Relaxed surfaces of TaW2B (Cmcm)

Miller indices refer to the conventional cell with roughly a = 3.2 Å, b = 21.1 Å, c = 3.2 Å. A slab's termination, or an adsorbate's site, needn't be the most stable one. Unless it was free, the lattice is the bulk crystal's, which may come from another functional.

A (010) slab (2 B, 2 Ta and 4 W atoms), relaxed in PBEsol:
8
Lattice="3.1551 0 0 0 3.211 0 0 0 24.4661" pbc="T T F"
B 0.789 0 7.685
Ta 2.366 1.606 8.156
W 0.789 0 9.97
W 2.366 1.606 11.431
W 0.789 0 13.035
W 2.366 1.606 14.496
Ta 0.789 0 16.31
B 2.366 1.606 16.782

A (111) slab (10 B, 10 Ta and 20 W atoms), relaxed in PBEsol:
40
Lattice="4.5017 0 0 -1.1452 10.6496 0 0 0 24.8624" pbc="T T F"
B 3.981 0.305 7.523
Ta 1.715 0.997 7.646
W 4.002 2.676 7.761
W 1.766 4.157 7.967
W -0.473 5.746 8.136
W 1.768 7.232 8.235
B 1.767 9.69 8.194
Ta -0.494 8.984 8.388
B 0.611 10.628 9.723
Ta 4.016 0.739 9.816
W 1.769 2.419 9.952
W 4.034 3.937 10.117
W 1.79 5.527 10.268
W -0.463 7.043 10.417
Ta 1.783 8.732 10.577
B -0.469 9.495 10.672
Ta 1.804 0.497 12.035
B 2.913 10.384 11.951
W 4.061 2.179 12.202
W 1.815 3.696 12.362
W -0.433 5.289 12.5
W 1.823 6.806 12.66
Ta -0.421 8.488 12.828
B 1.826 9.251 12.911
B 0.706 10.14 14.19
Ta 4.101 0.253 14.286
W 1.845 1.942 14.446
W 4.094 3.458 14.595
W 1.85 5.048 14.745
W -0.386 6.567 14.911
Ta 1.868 8.246 15.047
B -0.374 9.006 15.139
Ta 1.876 0.001 16.475
W 4.117 1.753 16.627
W 1.856 3.239 16.727
B 2.972 9.944 16.668
W -0.383 4.828 16.895
W 1.882 6.309 17.101
Ta -0.333 7.988 17.216
B 1.903 8.68 17.339

A (101) slab (20 B, 20 Ta and 40 W atoms), relaxed in PBEsol:
80
Lattice="4.5017 0 0 0 21.1799 0 0 0 25.0272" pbc="T T F"
B 3.956 11.233 7.52
W 3.943 13.617 7.525
W 1.692 18.152 7.525
B 1.705 20.537 7.52
Ta 1.725 11.935 7.575
W 1.675 15.101 7.592
W 3.926 16.669 7.592
Ta 3.976 19.835 7.575
B 2.774 0.55 8.309
B 0.524 10.04 8.309
Ta 0.534 1.231 8.569
W 2.767 2.986 8.583
W 0.51 4.483 8.624
W 2.76 6.107 8.624
W 0.516 7.604 8.583
Ta 2.784 9.359 8.569
B 1.682 11.124 9.742
W 1.672 13.567 9.738
W 3.923 18.203 9.738
B 3.933 20.646 9.742
Ta 3.924 11.888 9.761
W 3.914 15.093 9.76
W 1.663 16.677 9.76
Ta 1.674 19.882 9.761
B 0.507 0.5 10.793
Ta 2.756 1.268 10.773
W 0.498 2.968 10.768
W 2.742 4.491 10.762
W 0.491 6.099 10.762
W 2.749 7.622 10.768
Ta 0.506 9.322 10.773
B 2.758 10.09 10.793
B 3.881 11.105 11.982
Ta 1.635 11.871 11.991
W 3.882 13.563 11.999
W 1.634 15.085 12.017
W 3.885 16.685 12.017
W 1.631 18.207 11.999
Ta 3.886 19.898 11.991
B 1.63 20.665 11.982
B 2.714 0.515 13.045
Ta 0.458 1.282 13.036
W 2.713 2.973 13.028
W 0.458 4.495 13.01
W 2.709 6.095 13.01
W 0.462 7.617 13.028
Ta 2.709 9.308 13.036
B 0.463 10.075 13.045
B 1.586 11.09 14.234
B 3.836 20.68 14.234
Ta 3.838 11.858 14.254
W 1.594 13.558 14.259
W 3.853 15.081 14.265
W 1.602 16.689 14.265
W 3.845 18.212 14.259
Ta 1.587 19.912 14.254
B 0.411 0.534 15.285
Ta 2.67 1.298 15.266
W 0.421 2.977 15.289
W 2.68 4.503 15.267
W 0.43 6.087 15.267
W 2.671 7.613 15.289
Ta 0.419 9.292 15.266
B 2.662 10.056 15.285
W 3.827 13.576 16.444
W 1.583 15.072 16.403
W 3.834 16.697 16.403
W 1.576 18.194 16.444
Ta 1.559 11.821 16.459
Ta 3.81 19.949 16.459
B 3.82 11.14 16.718
B 1.569 20.63 16.718
W 0.418 4.511 17.435
W 2.668 6.079 17.435
B 2.638 0.643 17.507
Ta 0.367 1.345 17.452
W 2.652 3.027 17.502
W 0.401 7.563 17.502
Ta 2.618 9.245 17.452
B 0.387 9.947 17.507

A (170) slab (10 B, 10 Ta and 20 W atoms), relaxed in PBEsol:
40
Lattice="3.1551 0 0 0 15.4419 0 0 0 24.4535" pbc="T T F"
B 0.789 8.521 7.511
Ta 0.789 6.078 7.748
W 0.789 1.622 7.93
W 2.366 3.759 7.858
B 2.366 7.848 7.924
W 0.789 12.656 7.896
Ta 2.366 10.251 7.965
W 2.366 14.803 7.967
B 0.789 10.883 9.599
Ta 0.789 8.48 9.845
W 0.789 3.919 10.013
W 2.366 6.142 9.952
W 2.366 1.676 10.12
W 0.789 14.905 10.1
Ta 2.366 12.568 10.167
B 2.366 10.17 10.328
B 0.789 13.215 11.867
Ta 0.789 10.81 12.017
W 2.366 8.47 12.138
W 0.789 6.255 12.17
W 0.789 1.795 12.316
W 2.366 4.01 12.284
Ta 2.366 14.896 12.436
B 2.366 12.492 12.587
B 0.789 0.094 14.126
W 0.789 8.589 14.333
Ta 0.789 13.138 14.286
W 2.366 6.345 14.44
W 2.366 10.802 14.353
W 0.789 4.122 14.501
Ta 2.366 1.784 14.609
B 2.366 14.824 14.854
Ta 0.789 0.013 16.489
B 0.789 2.417 16.53
W 2.366 8.643 16.524
W 0.789 10.904 16.486
W 0.789 6.506 16.595
W 2.366 13.05 16.557
Ta 2.366 4.187 16.706
B 2.366 1.744 16.943

A (061) slab (10 B, 10 Ta and 20 W atoms), relaxed in PBEsol:
40
Lattice="3.211 0 0 1.6055 14.2034 0 0 0 26.1681" pbc="T T F"
B 3.211 6.95 7.657
Ta 1.605 5.362 8.136
W 3.211 2.995 8.2
W 1.605 0.878 8.399
W 1.605 12.847 8.513
Ta 1.605 8.312 8.615
W 3.211 10.736 8.639
B 3.211 6.693 9.367
B 3.211 4.869 9.806
W 3.211 0.953 10.515
Ta 1.605 3.255 10.466
W 3.211 12.972 10.69
W 1.606 10.728 10.763
W 3.211 8.541 10.931
Ta 1.605 6.217 11.001
B 3.211 4.589 11.652
B 3.211 2.781 12.165
Ta 1.606 1.156 12.826
W 1.605 13.04 12.865
W 3.211 10.856 13.033
W 1.606 8.626 13.135
Ta 1.605 4.123 13.342
W 3.211 6.442 13.303
B 3.211 2.497 14.003
B 3.211 0.69 14.516
W 1.606 10.941 15.237
Ta 3.211 13.265 15.167
W 3.211 8.754 15.405
W 1.606 6.51 15.478
Ta 1.606 2.024 15.702
W 3.211 4.326 15.653
B 3.211 0.41 16.362
B 1.606 12.789 16.801
W 1.606 8.746 17.529
Ta 3.211 11.17 17.553
W 3.211 6.635 17.655
W 1.606 4.401 17.769
W 3.211 2.284 17.968
Ta 3.211 14.12 18.032
B 1.606 12.533 18.511

A (131) slab (10 B, 10 Ta and 20 W atoms), relaxed in PBEsol:
40
Lattice="4.5017 0 0 1.0661 11.115 0 0 0 25.1369" pbc="T T F"
W 1.798 4.348 7.701
W 4.055 5.746 7.998
B 5.141 9.454 7.985
Ta 2.861 10.126 8.257
B 4.054 8.107 8.369
Ta 1.789 7.384 8.474
W 4.077 0.637 8.685
W 1.835 2.053 9.152
W 4.085 3.561 9.503
W 1.828 5.052 10.06
B 2.902 8.717 10.093
Ta 5.16 9.436 10.327
Ta 4.068 6.675 10.531
B 1.817 7.413 10.802
W 2.913 11.037 10.786
W 4.11 1.367 11.25
W 1.862 2.888 11.717
W 4.112 4.345 12.173
B 5.204 8.016 12.212
Ta 2.951 8.747 12.444
Ta 1.867 5.965 12.693
B 4.115 6.696 12.925
W 5.208 10.366 12.964
W 1.89 0.709 13.42
W 4.144 2.23 13.887
B 3.001 7.298 14.335
W 1.905 3.674 14.351
Ta 5.252 8.037 14.606
Ta 4.16 5.275 14.81
B 1.916 5.995 15.044
W 2.99 9.659 15.077
W 4.169 0.035 15.634
W 1.917 1.544 15.985
W 4.177 2.96 16.452
Ta 3.029 7.327 16.663
B 0.764 6.604 16.768
Ta 1.957 4.586 16.88
W 5.264 8.965 17.139
B 4.179 5.258 17.152
W 3.02 10.363 17.436

A (151) slab (12 B, 12 Ta and 24 W atoms), relaxed in PBEsol with the first 18 atoms held:
48
Lattice="4.5017 0 0 -1.2243 11.9917 0 0 0 26.2948" pbc="T T F"
W 1.738 5.396 10.895
W 4.028 1.597 11.425
B 2.843 9.012 11.542
Ta -0.513 6.9 11.694
Ta 0.592 9.692 11.903
B 1.738 7.58 12.055
W 1.777 3.004 12.173
W 2.843 11.196 12.702
W 4.028 4.34 12.883
W 1.817 0.541 13.412
B 0.632 7.956 13.529
Ta 1.777 5.844 13.681
Ta 2.883 8.637 13.891
B -0.474 6.524 14.043
W 4.068 1.948 14.16
W 0.632 10.14 14.69
W 1.817 3.284 14.87
W 2.883 11.477 15.4
W 3.992 3.809 7.72
B 2.736 11.146 7.692
Ta -0.623 9.054 7.826
Ta 0.469 11.803 8.028
B 1.641 9.81 8.087
W 1.737 5.12 8.331
W 3.979 1.322 8.737
W -0.533 6.479 8.929
W 1.747 2.641 9.374
Ta 1.701 7.972 9.63
B 0.546 10.087 9.58
Ta 2.799 10.771 9.978
B -0.551 8.655 10.06
W 3.997 4.063 10.196
W 1.766 0.264 10.705
B 2.926 6.888 15.514
Ta -0.421 4.785 15.625
Ta 0.678 7.551 15.905
B 1.838 5.452 15.998
W 1.85 0.902 16.135
W 2.921 9.062 16.752
W 4.108 2.26 16.931
W 0.65 10.401 17.327
Ta 1.88 3.739 17.608
B 0.702 5.804 17.715
Ta 2.963 6.497 17.782
B -0.41 4.424 17.929
W 2.89 11.795 17.981
W 0.703 8.023 18.464
W 1.857 1.048 18.605

A (041) slab (8 B, 8 Ta and 16 W atoms), relaxed in PBEsol:
32
Lattice="3.211 0 0 1.6055 12.3274 0 0 0 25.699" pbc="T T F"
Ta 1.606 3.523 7.601
W 3.211 1.331 8.009
B 3.211 4.976 8.456
W 3.211 11.55 8.599
W 1.606 9.342 9.136
B 3.211 3.392 9.268
W 3.211 7.237 9.566
Ta 1.606 4.984 10.122
Ta 1.606 1.949 10.191
W 1.606 12.005 10.644
B 3.211 3.484 11.105
W 3.211 9.867 11.219
W 1.606 7.701 11.733
B 3.211 1.798 11.932
W 3.211 5.614 12.347
Ta 1.606 3.347 12.833
Ta 1.606 0.313 12.866
W 1.606 10.373 13.352
B 3.211 1.862 13.767
W 3.211 8.287 13.966
W 1.606 6.12 14.48
B 3.211 0.175 14.594
W 3.211 3.983 15.055
Ta 1.606 1.71 15.508
Ta 3.211 11.003 15.577
W 1.606 8.75 16.133
B 3.211 0.268 16.431
W 3.211 6.645 16.563
W 1.606 4.437 17.1
B 1.606 11.011 17.243
W 3.211 2.328 17.69
Ta 1.606 0.137 18.098

A (150) slab (8 B, 8 Ta and 16 W atoms), relaxed in PBEsol with the first 13 atoms held:
32
Lattice="3.1551 0 0 0 13.2887 0 0 0 24.94" pbc="T T F"
W 2.366 3.874 10.625
W 0.789 6.114 10.942
W 2.366 8.29 11.307
Ta 0.789 10.617 11.558
B 0.789 13.016 11.754
B 2.366 12.2 12.372
Ta 2.366 1.311 12.568
W 0.789 3.638 12.819
W 2.366 5.814 13.184
W 0.789 8.054 13.501
W 2.366 10.23 13.866
Ta 0.789 12.556 14.117
B 0.789 1.667 14.313
Ta 2.366 10.822 7.541
W 0.789 13.005 7.771
W 2.366 1.916 8.183
W 0.789 4.185 8.479
W 2.366 6.313 8.792
Ta 0.789 8.671 9.011
B 0.789 11.067 9.199
B 2.366 10.237 9.802
Ta 2.366 12.641 10.022
W 0.789 1.677 10.261
B 2.366 0.86 14.947
Ta 2.366 3.306 15.101
W 0.789 5.601 15.384
W 2.366 7.743 15.639
W 0.789 9.972 15.994
W 2.366 12.091 16.327
Ta 0.789 1.196 16.679
B 0.789 3.484 16.84
B 2.366 2.791 17.287
